Relaxed structures from a DFT study of an N vacancy near the interface of Si3N4 on the polar faces of GaN

They can include metastable forms and reference structures, such as a clean host or a free molecule. Learned potentials proposed many of the starting structures, and made any amorphous part.

A reaction's end (Ga75H22N145Si50, charge +2), relaxed in HSE06:
292
Lattice="11.4786 0 0 -0.4415 11.4701 0 -0.2932 -0.2245 23.9293" pbc="T T T"
H 7.195 10.322 0.031
N 10.164 1.224 0.448
N 0.037 6.624 0.541
N 9.193 4.397 0.689
N 6.992 1.967 0.819
N 3.844 2.706 0.846
N 0.767 3.557 0.841
N 6.133 4.978 0.76
N 2.163 8.858 0.844
N 10.535 9.634 0.793
N 4.307 11.083 0.785
N 1.684 0.431 0.871
N 3.056 5.776 0.887
N 8.303 7.355 0.926
N 5.261 8.077 0.902
N 7.409 10.404 1.013
Ga 8.736 2.499 1.251
Ga 10.131 7.838 1.347
Ga 9.223 10.969 1.314
Ga 0.4 1.678 1.367
Ga 5.692 3.176 1.415
Ga 10.957 4.871 1.415
Ga 4.754 6.261 1.415
Ga 1.783 7.031 1.37
Ga 0.835 10.181 1.395
Ga 6.527 0.277 1.46
Ga 3.374 0.897 1.461
Ga 2.585 4.082 1.464
Ga 7.847 5.559 1.451
Ga 3.914 9.335 1.5
Ga 6.995 8.614 1.559
N 0.34 1.756 3.344
N 8.781 2.523 3.273
N 10.954 4.845 3.337
N 10.09 7.856 3.315
N 9.202 10.949 3.298
N 6.519 0.213 3.411
N 3.463 0.962 3.414
N 5.643 3.278 3.375
N 2.559 4.014 3.41
N 7.861 5.561 3.377
N 4.805 6.329 3.391
N 1.681 7.102 3.359
N 3.897 9.375 3.421
N 0.799 10.133 3.374
N 6.988 8.623 3.466
Ga 1.667 0.466 3.974
Ga 10.07 1.253 3.975
Ga 6.997 2.015 3.957
Ga 3.891 2.753 4.023
Ga 0.79 3.529 3.986
Ga 9.196 4.285 3.977
Ga 6.09 5.046 4.022
Ga 3.015 5.819 3.975
Ga -0.065 6.613 4.006
Ga 8.332 7.344 4.011
Ga 2.109 8.874 4.018
Ga 10.511 9.659 3.965
Ga 7.436 10.438 3.998
Ga 5.216 8.094 4.058
Ga 4.331 11.17 4.05
N 10.057 1.256 5.941
N 6.977 2.021 5.939
N 0.785 3.548 5.946
N 9.186 4.308 5.939
N 10.496 9.671 5.938
N 1.662 0.486 5.962
N 3.884 2.778 5.98
N 6.088 5.063 5.973
N 3.003 5.832 5.954
N -0.089 6.606 5.96
N 8.308 7.363 5.962
N 5.203 8.117 6.001
N 2.108 8.9 5.979
N 7.418 10.436 5.957
N 4.322 11.184 5.998
Ga 6.534 0.242 6.586
Ga 3.432 1 6.586
Ga 0.341 1.771 6.576
Ga 8.732 2.527 6.574
Ga 5.649 3.281 6.599
Ga 2.552 4.052 6.587
Ga 10.95 4.817 6.579
Ga 7.851 5.577 6.572
Ga 4.76 6.327 6.606
Ga 1.687 7.105 6.575
Ga 10.069 7.891 6.569
Ga 6.976 8.649 6.574
Ga 3.878 9.4 6.595
Ga 0.78 10.176 6.585
Ga 9.175 10.947 6.571
N 3.432 1.019 8.547
N 0.333 1.791 8.55
N 8.72 2.543 8.537
N 10.951 4.834 8.544
N 7.828 5.596 8.528
N 1.683 7.121 8.536
N 10.06 7.914 8.526
N 6.958 8.662 8.537
N 9.152 10.961 8.536
N 6.51 0.245 8.56
N 5.635 3.298 8.573
N 2.543 4.058 8.56
N 4.75 6.335 8.576
N 3.871 9.402 8.551
N 0.771 10.184 8.6
Ga 1.672 0.54 9.145
Ga 9.168 4.34 9.128
Ga -0.09 6.636 9.122
Ga 8.291 7.38 9.118
Ga 10.045 1.272 9.16
Ga 6.959 2.029 9.182
Ga 3.866 2.797 9.209
Ga 0.793 3.562 9.216
Ga 6.08 5.073 9.201
Ga 2.976 5.833 9.195
Ga 5.198 8.127 9.152
Ga 2.124 8.887 9.152
Ga 10.445 9.696 9.159
Ga 7.392 10.443 9.171
Ga 4.288 11.192 9.16
N 8.307 7.407 11.045
N 1.664 0.538 11.125
N 10.023 1.286 11.108
N 9.163 4.389 11.064
N -0.089 6.683 11.056
N 5.187 8.115 11.121
N 4.241 11.159 11.107
N 6.957 2.029 11.162
N 3.857 2.804 11.179
N 0.791 3.576 11.224
N 6.062 5.079 11.223
N 2.945 5.857 11.161
N 2.107 8.914 11.182
N 10.428 9.763 11.213
N 7.37 10.443 11.154
Ga 0.767 10.22 11.415
Ga 10.933 4.909 11.65
Ga 6.435 0.227 11.715
Ga 8.744 2.608 11.693
Ga 7.849 5.661 11.745
Ga 4.697 6.349 11.739
Ga 10.054 7.917 11.718
Ga 6.974 8.63 11.689
Ga 3.426 1.007 11.832
Ga 0.3 1.772 11.81
Ga 5.622 3.264 11.787
Ga 1.625 7.128 11.792
Ga 3.9 9.383 11.776
Ga 9.061 11.061 11.828
Ga 2.559 4.085 11.919
H 0.252 1.49 13.348
H 3.511 1.027 13.412
N 8.993 2.95 13.546
N 6.11 0.095 13.561
N 10.836 5.205 13.603
N 10.051 7.808 13.621
N 7.028 8.255 13.575
N 8.094 5.77 13.674
N 2.908 4.273 13.82
N 4.531 6.373 13.818
N 1.462 7.205 13.757
N 4.07 8.783 13.818
N 9.031 0.001 13.916
N 5.574 3.216 13.889
H 0.011 4.518 14.005
H 1.468 9.898 13.996
H 6.542 3.482 14.1
Si 9.189 4.564 14.1
Si 8.457 7.41 14.169
Si -0.173 6.833 14.294
Si 5.555 7.766 14.263
H 4.047 9.672 14.322
H 0.464 2.604 14.444
Si 4.479 4.648 14.423
H 9.323 10.953 14.441
Si 2.96 7.475 14.513
Si 6.972 11.21 14.618
Si 5.67 1.385 14.654
Si 8.89 1.716 14.713
N 0.571 3.324 15.161
Si 0.956 10.489 15.249
N 7.311 1.402 15.309
Si 2.176 3.842 15.305
N 1.615 0.684 15.509
N 10.746 10.554 15.651
N 3.418 2.709 15.838
N 9.242 4.262 15.756
N 4.71 0.441 15.918
N 10.159 1.756 15.904
N 5.844 7.622 15.939
N 8.556 7.877 15.858
N 6.631 10.168 15.905
N -0.348 6.738 16.025
N 4.71 4.832 16.118
Si 10.646 3.386 16.191
N 3.035 7.695 16.214
Si -0.037 0.716 16.269
Si 3.084 1.142 16.291
H 9.067 5.017 16.406
N 1.955 5.179 16.426
Si 7.147 8.612 16.465
N 1.358 9.774 16.787
Si 9.858 7.532 16.919
Si 5.318 10.831 16.931
Si 4.555 3.332 17.014
Si 4.571 7.818 17.009
H 6.469 2.068 17.106
Si 3.451 5.401 17.243
Si 0.503 5.679 17.18
Si -0.28 10.094 17.28
N 4.284 9.496 17.461
N -0.382 4.152 17.622
Si 2.594 8.993 17.581
N 5.71 2.341 17.732
H 6.867 5.99 17.846
N 2.607 1.333 17.914
N 10.357 8.853 17.946
N -0.05 0.216 17.98
N 9.445 6.376 18.097
N 6.857 0.088 18.182
N 3.509 3.979 18.212
N 4.195 6.617 18.193
N 7.128 8.759 18.169
H 2.062 0.596 18.334
N 0.65 6.689 18.595
H 8.791 2.072 18.696
Si 7.974 5.934 18.814
Si 7.401 10.35 18.905
Si 2.719 2.69 18.953
N 9.726 2.143 19.083
Si 10.104 3.833 19.07
Si 5.895 1.25 19.173
N 2.163 8.782 19.315
Si 10.437 0.625 19.415
N 8.404 4.37 19.363
Si 10.611 6.465 19.395
N 9.027 10.636 19.481
Si 10.147 9.253 19.639
Si 6.556 8.097 19.75
Si 4.349 6.219 19.904
N 5.005 -0.134 19.954
N 1.371 2.989 19.995
Si 1.648 7.21 19.956
N 3.92 2.216 20.064
N 10.983 4.925 20.081
N 5.482 4.841 20.211
N 7.542 6.817 20.25
N 2.617 5.817 20.294
N 9.931 7.733 20.32
N 4.953 7.892 20.312
N 6.684 9.728 20.336
N 6.455 2.421 20.386
N 2.175 0.284 20.494
Si 7.156 3.991 20.463
Si 1.176 4.615 20.638
N 0.024 9.848 20.564
Si 1.768 10.023 20.56
Si 3.808 0.675 20.803
Si 4.95 3.299 20.779
Si 4.821 9.699 20.828
N 11.031 0.892 21.139
Si 1.168 1.556 21.071
H -0.33 10.65 21.099
N 0.729 7.321 21.545
Si 8.731 7.332 21.48
H 0.189 8.183 21.49
N 3.171 9.853 21.668
Si 7.299 10.059 21.939
N 8.403 0.244 22.148
N 7.387 4.27 22.191
N 0.805 4.797 22.337
N 8.233 8.703 22.325
H 7.593 0.799 22.443
N 4.531 3.592 22.415
N 9.577 5.987 22.357
N 5.559 10.121 22.418
N 4.094 0.91 22.473
Si 9.831 1.228 22.511
N 10.143 3.001 22.521
N 1.696 2.265 22.553
H 5.497 6.088 22.552
Si -0.14 6.202 22.654
Si 8.992 4.366 22.848
Si 5.798 4.695 22.94
Si 4.076 10.804 22.968
Si 3.442 2.373 23.059
Si 0.396 3.321 23.051
H 10.174 9.391 23.704
H 7.958 7.298 23.847
H 5.005 7.908 23.814
H 1.928 8.637 23.754

A reaction's end (Ga75H22N145Si50, charge +2), relaxed in HSE06:
292
Lattice="11.4786 0 0 -0.4415 11.4701 0 -0.2932 -0.2245 23.9293" pbc="T T T"
H 7.193 10.325 0.033
N 10.16 1.226 0.45
N 0.029 6.624 0.547
N 9.183 4.4 0.69
N 6.988 1.97 0.815
N 3.838 2.715 0.846
N 0.76 3.56 0.841
N 6.125 4.982 0.759
N 2.161 8.862 0.843
N 10.533 9.635 0.792
N 4.306 11.094 0.796
N 1.682 0.434 0.866
N 3.05 5.781 0.881
N 8.299 7.357 0.928
N 5.257 8.081 0.899
N 7.407 10.407 1.014
Ga 8.731 2.502 1.254
Ga 10.127 7.84 1.35
Ga 9.222 10.969 1.315
Ga 0.398 1.68 1.368
Ga 5.689 3.179 1.414
Ga 10.949 4.872 1.417
Ga 4.747 6.265 1.414
Ga 1.779 7.034 1.37
Ga 0.833 10.184 1.396
Ga 6.528 0.282 1.465
Ga 3.37 0.905 1.463
Ga 2.579 4.089 1.465
Ga 7.84 5.562 1.453
Ga 3.911 9.339 1.5
Ga 6.991 8.617 1.558
N 0.341 1.755 3.343
N 8.782 2.52 3.27
N 10.954 4.843 3.337
N 10.091 7.855 3.314
N 9.203 10.947 3.297
N 6.521 0.212 3.412
N 3.462 0.962 3.413
N 5.643 3.276 3.373
N 2.558 4.015 3.408
N 7.861 5.559 3.376
N 4.804 6.328 3.387
N 1.681 7.101 3.357
N 3.897 9.374 3.419
N 0.8 10.133 3.373
N 6.987 8.622 3.463
Ga 1.667 0.464 3.976
Ga 10.071 1.251 3.975
Ga 6.999 2.013 3.956
Ga 3.89 2.752 4.02
Ga 0.79 3.528 3.987
Ga 9.197 4.282 3.976
Ga 6.089 5.044 4.02
Ga 3.014 5.818 3.975
Ga -0.065 6.612 4.006
Ga 8.332 7.343 4.007
Ga 2.109 8.872 4.018
Ga 10.512 9.656 3.966
Ga 7.437 10.435 3.997
Ga 4.332 11.169 4.048
Ga 5.217 8.092 4.055
N 10.062 1.25 5.94
N 6.984 2.011 5.933
N 0.791 3.544 5.946
N 9.194 4.3 5.935
N 3.006 5.826 5.95
N 10.499 9.664 5.938
N 1.665 0.48 5.963
N 3.884 2.772 5.974
N 6.093 5.055 5.968
N -0.084 6.601 5.957
N 8.313 7.359 5.953
N 5.207 8.111 5.995
N 2.112 8.893 5.977
N 7.422 10.428 5.953
N 4.325 11.178 5.994
Ga 6.538 0.233 6.583
Ga 3.438 0.993 6.583
Ga 0.345 1.769 6.574
Ga 8.737 2.521 6.573
Ga 5.653 3.269 6.587
Ga 2.559 4.049 6.59
Ga 10.957 4.813 6.581
Ga 7.859 5.571 6.561
Ga 4.763 6.32 6.603
Ga 1.691 7.097 6.576
Ga 10.072 7.881 6.569
Ga 6.98 8.641 6.57
Ga 3.884 9.392 6.592
Ga 0.784 10.168 6.582
Ga 9.178 10.941 6.569
N 3.44 1.007 8.543
N 0.34 1.789 8.548
N 8.73 2.534 8.536
N 5.643 3.27 8.55
N 10.965 4.83 8.545
N 7.848 5.586 8.507
N 1.691 7.108 8.533
N 10.065 7.899 8.526
N 6.966 8.649 8.527
N 3.88 9.389 8.544
N 9.156 10.953 8.534
N 6.517 0.229 8.555
N 2.556 4.053 8.563
N 4.761 6.319 8.566
N 0.776 10.172 8.597
Ga 1.678 0.531 9.125
Ga 9.181 4.334 9.123
Ga -0.079 6.631 9.136
Ga 8.292 7.367 9.12
Ga 2.134 8.87 9.143
Ga 10.444 9.681 9.147
Ga 10.053 1.263 9.155
Ga 6.968 2.011 9.176
Ga 3.878 2.787 9.203
Ga 0.807 3.561 9.216
Ga 6.101 5.046 9.165
Ga 2.989 5.83 9.21
Ga 5.209 8.11 9.151
Ga 7.395 10.425 9.169
Ga 4.297 11.177 9.156
N 8.301 7.394 11.045
N 1.666 0.523 11.106
N 10.041 1.273 11.111
N 9.187 4.38 11.059
N 6.11 5.016 11.132
N -0.072 6.686 11.073
N 5.196 8.093 11.11
N 4.249 11.136 11.105
N 6.975 1.995 11.157
N 3.87 2.786 11.175
N 0.81 3.576 11.231
N 2.966 5.862 11.176
N 2.109 8.902 11.167
N 10.428 9.747 11.197
N 7.375 10.421 11.15
Ga 0.765 10.201 11.364
Ga 6.444 0.2 11.718
Ga 8.756 2.602 11.676
Ga 10.949 4.912 11.653
Ga 7.849 5.638 11.735
Ga 4.769 6.289 11.725
Ga 10.044 7.906 11.722
Ga 6.966 8.611 11.714
Ga 3.433 0.987 11.799
Ga 0.319 1.769 11.775
Ga 5.644 3.241 11.768
Ga 1.648 7.129 11.844
Ga 3.897 9.345 11.758
Ga 9.067 11.039 11.805
Ga 2.589 4.092 11.924
H 0.321 1.501 13.336
H 3.449 0.979 13.387
N 9.019 2.946 13.53
N 6.114 0.055 13.572
N 10.843 5.241 13.612
N 4.984 6.14 13.628
N 9.974 7.849 13.627
N 6.967 8.287 13.613
N 8.109 5.764 13.658
N 2.958 4.289 13.813
N 1.362 7.355 13.777
N 3.993 8.764 13.83
N 9.049 -0.03 13.901
N 5.594 3.139 13.9
H 0.045 4.591 14.019
H 6.565 3.42 14.082
Si 9.199 4.567 14.091
Si 8.391 7.416 14.168
Si 5.48 7.636 14.23
H 4.266 9.686 14.201
Si -0.238 6.897 14.293
H 0.456 2.695 14.386
Si 4.559 4.668 14.374
H 9.338 10.905 14.397
H 1.721 1.046 14.496
Si 5.722 1.377 14.648
Si 6.987 11.161 14.618
Si 8.908 1.696 14.673
Si 2.417 8.338 14.705
N 0.614 3.334 15.164
N 7.353 1.368 15.297
Si 2.216 3.9 15.292
N 1.729 0.613 15.419
Si 1.129 10.29 15.4
N 9.263 4.25 15.746
N 10.872 10.488 15.697
N 10.198 1.751 15.839
N 3.403 2.701 15.843
N 4.763 0.446 15.942
N 5.72 7.645 15.931
N 8.494 7.847 15.876
N 6.64 10.167 15.939
N -0.369 6.796 16.036
N 4.697 4.831 16.102
Si 10.677 3.392 16.18
Si -0.085 0.665 16.263
Si 3.185 1.137 16.338
N 2.846 7.964 16.336
H 9.09 5.009 16.392
N 1.963 5.237 16.415
Si 7.074 8.579 16.465
Si 9.823 7.568 16.93
Si 4.56 3.342 16.997
Si 4.456 7.888 16.995
Si 5.357 10.842 16.971
H 6.473 2.079 17.119
N 1.427 10.085 17.11
Si 3.452 5.39 17.238
Si 0.506 5.731 17.176
Si -0.262 10.146 17.393
N -0.375 4.176 17.613
N 4.324 9.549 17.576
N 5.706 2.351 17.735
H 6.85 6.027 17.848
Si 2.617 9.123 17.762
N 2.583 1.332 17.907
N -0.132 0.283 17.972
N 10.353 8.881 17.98
N 9.434 6.401 18.107
N 6.88 0.117 18.21
N 3.503 3.978 18.201
N 4.13 6.651 18.164
N 7.112 8.758 18.174
H 2.187 0.545 18.396
N 0.64 6.722 18.612
H 8.712 2.127 18.795
Si 7.958 5.964 18.815
Si 2.704 2.701 18.947
Si 7.397 10.348 18.915
N 9.681 2.184 19.086
Si 10.085 3.866 19.053
Si 5.896 1.264 19.188
Si 10.385 0.669 19.43
N 8.382 4.398 19.354
Si 10.601 6.485 19.401
N 2.174 8.79 19.432
N 9.015 10.653 19.503
Si 6.534 8.104 19.749
Si 10.129 9.267 19.682
Si 4.318 6.239 19.883
N 4.997 -0.119 19.968
N 1.355 2.995 19.986
Si 1.633 7.214 19.992
N 3.902 2.226 20.062
N 10.967 4.941 20.077
N 5.457 4.863 20.191
N 2.598 5.816 20.302
N 7.525 6.831 20.259
N 9.92 7.742 20.342
N 4.931 7.899 20.312
N 6.672 9.731 20.343
N 6.44 2.448 20.388
N 2.166 0.29 20.509
Si 7.136 4.022 20.459
Si 1.157 4.62 20.636
N 0.002 9.869 20.607
Si 1.749 10.031 20.64
Si 3.801 0.691 20.817
Si 4.929 3.322 20.77
Si 4.812 9.71 20.842
N 11.014 0.915 21.135
Si 1.155 1.571 21.07
H -0.356 10.695 21.104
Si 8.713 7.339 21.492
H 0.173 8.188 21.519
N 0.716 7.327 21.572
N 3.167 9.873 21.717
Si 7.291 10.07 21.943
N 8.393 0.258 22.15
N 7.371 4.289 22.187
N 0.786 4.801 22.334
N 8.226 8.716 22.333
N 4.514 3.612 22.409
N 9.562 5.993 22.365
N 5.557 10.138 22.426
H 7.584 0.806 22.46
N 4.094 0.93 22.482
Si 9.818 1.24 22.521
N 10.128 3.01 22.525
N 1.685 2.276 22.55
H 5.482 6.101 22.553
Si -0.156 6.205 22.665
Si 8.976 4.373 22.85
Si 5.784 4.708 22.941
Si 4.078 10.825 22.985
Si 3.433 2.39 23.061
Si 0.383 3.327 23.053
H 10.172 9.392 23.703
H 7.955 7.298 23.849
H 4.999 7.911 23.811
H 1.927 8.639 23.754

A reaction's end (Ga75H22N145Si50, charge +2), relaxed in r2SCAN:
292
Lattice="11.4786 0 0 -0.4415 11.4701 0 -0.2932 -0.2245 23.9293" pbc="T T T"
H 7.193 10.33 0.033
N 10.161 1.229 0.446
N 0.032 6.625 0.552
N 9.184 4.401 0.695
N 1.684 0.436 0.843
N 6.987 1.972 0.794
N 0.759 3.563 0.845
N 6.124 4.984 0.768
N 2.163 8.863 0.838
N 10.535 9.636 0.784
N 4.306 11.1 0.808
N 3.837 2.717 0.852
N 3.052 5.783 0.858
N 8.298 7.357 0.926
N 5.256 8.083 0.894
N 7.409 10.411 1.016
Ga 8.73 2.503 1.255
Ga 10.127 7.843 1.348
Ga 9.225 10.971 1.313
Ga 0.4 1.678 1.367
Ga 5.691 3.177 1.418
Ga 10.948 4.874 1.426
Ga 4.744 6.268 1.415
Ga 1.783 7.036 1.37
Ga 0.835 10.187 1.388
Ga 6.53 0.288 1.467
Ga 3.365 0.907 1.468
Ga 2.58 4.095 1.467
Ga 7.84 5.563 1.46
Ga 3.911 9.341 1.501
Ga 6.99 8.619 1.555
N 0.344 1.755 3.34
N 8.781 2.521 3.269
N 10.955 4.845 3.341
N 10.092 7.857 3.31
N 9.206 10.949 3.294
N 6.522 0.216 3.411
N 3.46 0.964 3.414
N 5.644 3.276 3.373
N 2.56 4.019 3.407
N 7.862 5.561 3.38
N 4.802 6.33 3.386
N 1.683 7.102 3.354
N 3.898 9.376 3.419
N 0.802 10.135 3.365
N 6.988 8.624 3.459
Ga 1.667 0.464 3.981
Ga 10.073 1.252 3.975
Ga 7 2.015 3.963
Ga 3.89 2.755 4.023
Ga 0.793 3.528 3.99
Ga 9.198 4.283 3.98
Ga 6.089 5.046 4.021
Ga 3.015 5.821 3.983
Ga -0.063 6.615 4.008
Ga 8.334 7.346 4.008
Ga 2.11 8.874 4.017
Ga 10.514 9.658 3.965
Ga 7.439 10.437 3.997
Ga 4.332 11.171 4.049
Ga 5.217 8.094 4.056
N 10.065 1.251 5.939
N 6.986 2.014 5.935
N 0.793 3.544 5.946
N 9.197 4.3 5.935
N 10.502 9.666 5.934
N 1.666 0.482 5.962
N 3.885 2.774 5.974
N 6.094 5.057 5.967
N 3.006 5.828 5.953
N -0.083 6.603 5.957
N 8.316 7.361 5.953
N 5.208 8.113 5.994
N 2.113 8.896 5.975
N 7.425 10.431 5.951
N 4.326 11.181 5.993
Ga 6.54 0.235 6.585
Ga 3.438 0.996 6.587
Ga 0.348 1.769 6.58
Ga 8.74 2.522 6.577
Ga 5.654 3.271 6.59
Ga 2.559 4.049 6.595
Ga 10.96 4.814 6.584
Ga 7.861 5.573 6.561
Ga 4.765 6.322 6.604
Ga 1.692 7.101 6.579
Ga 10.075 7.885 6.572
Ga 6.982 8.644 6.57
Ga 3.883 9.395 6.593
Ga 0.785 10.171 6.587
Ga 9.181 10.942 6.57
N 3.44 1.01 8.544
N 8.733 2.534 8.536
N 5.644 3.271 8.55
N 10.969 4.83 8.546
N 7.851 5.588 8.506
N 1.692 7.112 8.535
N 10.069 7.904 8.528
N 6.968 8.651 8.525
N 3.879 9.393 8.544
N 9.161 10.954 8.533
N 6.519 0.231 8.553
N 0.344 1.788 8.552
N 2.556 4.054 8.566
N 4.762 6.321 8.564
N 0.779 10.178 8.595
Ga 1.681 0.533 9.144
Ga 9.184 4.334 9.124
Ga -0.077 6.631 9.138
Ga 8.295 7.37 9.118
Ga 5.209 8.113 9.146
Ga 2.132 8.877 9.148
Ga 10.057 1.263 9.163
Ga 6.971 2.013 9.177
Ga 3.879 2.788 9.21
Ga 0.808 3.558 9.228
Ga 6.103 5.047 9.163
Ga 2.99 5.831 9.209
Ga 10.452 9.686 9.156
Ga 7.4 10.428 9.169
Ga 4.297 11.182 9.158
N 8.304 7.394 11.044
N 1.673 0.53 11.124
N 10.044 1.273 11.111
N 9.189 4.379 11.058
N 6.11 5.02 11.128
N -0.072 6.684 11.074
N 5.197 8.097 11.103
N 7.381 10.424 11.145
N 4.249 11.145 11.102
N 6.978 1.998 11.156
N 3.872 2.789 11.177
N 0.81 3.571 11.241
N 2.968 5.861 11.172
N 2.109 8.904 11.172
N 10.434 9.75 11.207
Ga 0.771 10.21 11.401
Ga 6.447 0.201 11.712
Ga 8.761 2.599 11.679
Ga 10.952 4.908 11.655
Ga 7.849 5.636 11.727
Ga 4.769 6.292 11.717
Ga 10.047 7.91 11.721
Ga 6.968 8.617 11.702
Ga 3.901 9.356 11.748
Ga 3.437 0.994 11.836
Ga 0.317 1.764 11.818
Ga 5.646 3.243 11.768
Ga 1.651 7.125 11.836
Ga 9.07 11.043 11.819
Ga 2.589 4.089 11.928
H 3.496 0.998 13.408
H 0.288 1.482 13.357
N 9.024 2.941 13.532
N 6.122 0.049 13.563
N 10.844 5.237 13.618
N 4.981 6.155 13.622
N 9.973 7.846 13.629
N 6.969 8.296 13.6
N 8.104 5.757 13.653
N 2.964 4.302 13.809
N 1.368 7.34 13.773
N 3.997 8.785 13.813
N 9.058 -0.036 13.892
N 5.606 3.153 13.891
H 0.048 4.575 14.012
H 6.58 3.433 14.071
Si 9.194 4.559 14.093
Si 8.381 7.41 14.153
Si 5.478 7.652 14.214
H 4.267 9.714 14.179
Si -0.236 6.892 14.287
H 0.507 2.628 14.407
Si 4.567 4.68 14.367
H 9.357 10.908 14.4
Si 5.728 1.379 14.634
Si 6.998 11.163 14.607
Si 8.929 1.686 14.677
Si 2.422 8.353 14.669
N 0.626 3.309 15.163
N 7.363 1.369 15.291
Si 2.221 3.884 15.278
Si 1.037 10.291 15.303
N 1.721 0.498 15.555
N 10.769 10.515 15.622
N 9.268 4.249 15.75
N 10.221 1.74 15.846
N 3.405 2.701 15.839
N 4.765 0.461 15.926
N 5.711 7.66 15.919
N 8.462 7.819 15.864
N 6.641 10.175 15.937
N -0.363 6.823 16.047
N 4.709 4.835 16.099
Si 0.037 0.705 16.19
Si 10.684 3.379 16.175
Si 3.145 1.127 16.29
N 2.857 7.962 16.307
H 9.082 4.999 16.403
N 1.965 5.239 16.404
Si 7.062 8.585 16.461
Si 9.766 7.528 16.923
H 0.864 8.609 16.899
Si 4.564 3.338 16.987
Si 4.449 7.892 16.975
N 1.137 9.606 17.044
Si 5.352 10.877 16.951
H 6.487 2.097 17.127
Si 3.457 5.386 17.229
Si 0.514 5.724 17.173
Si -0.528 10.164 17.309
N -0.364 4.174 17.607
N 4.279 9.591 17.554
N 5.72 2.369 17.744
Si 2.627 9.093 17.797
N -0.107 0.271 17.949
N 2.613 1.312 17.911
H 6.837 6.001 17.851
N 10.165 8.887 17.958
N 9.417 6.367 18.107
N 6.875 0.123 18.209
N 3.502 3.975 18.195
N 4.118 6.666 18.157
N 7.072 8.761 18.17
H 2.06 0.583 18.339
N 0.626 6.767 18.597
H 8.749 2.109 18.687
Si 7.939 5.941 18.824
Si 2.709 2.692 18.94
Si 7.383 10.352 18.917
Si 10.089 3.861 19.049
N 9.688 2.178 19.069
Si 5.895 1.267 19.193
Si 10.395 0.669 19.415
N 8.383 4.383 19.367
Si 10.592 6.482 19.391
N 2.184 8.8 19.458
N 9.004 10.668 19.508
Si 10.102 9.266 19.691
Si 6.525 8.104 19.753
Si 4.315 6.238 19.882
N 4.99 -0.123 19.977
N 1.353 2.987 19.98
Si 1.623 7.221 20.011
N 3.9 2.233 20.069
N 10.977 4.944 20.064
N 5.454 4.862 20.182
N 2.588 5.817 20.294
N 7.521 6.833 20.259
N 9.921 7.732 20.338
N 4.921 7.898 20.318
N 6.67 9.73 20.349
N 6.436 2.436 20.408
N 2.163 0.288 20.526
Si 7.145 3.997 20.472
Si 1.158 4.61 20.636
N -0.014 9.863 20.609
Si 1.737 10.037 20.672
Si 3.8 0.699 20.82
Si 4.924 3.33 20.776
Si 4.803 9.706 20.857
N 11.01 0.919 21.125
Si 1.152 1.57 21.075
H -0.373 10.702 21.093
Si 8.714 7.337 21.495
H 0.177 8.202 21.548
N 0.721 7.34 21.592
N 3.156 9.86 21.744
Si 7.287 10.074 21.95
N 8.382 0.265 22.149
N 7.368 4.288 22.196
N 0.786 4.803 22.333
N 8.238 8.724 22.328
N 4.508 3.623 22.414
N 9.564 5.993 22.366
N 5.553 10.136 22.438
H 7.578 0.808 22.49
N 4.097 0.933 22.486
Si 9.811 1.243 22.516
N 10.126 3.014 22.519
N 1.684 2.279 22.552
H 5.491 6.108 22.558
Si -0.152 6.208 22.676
Si 8.975 4.374 22.855
Si 5.783 4.715 22.953
Si 4.073 10.827 23
Si 3.433 2.393 23.068
Si 0.384 3.33 23.057
H 1.934 8.638 23.746
H 10.172 9.395 23.692
H 7.948 7.289 23.846
H 4.995 7.914 23.804
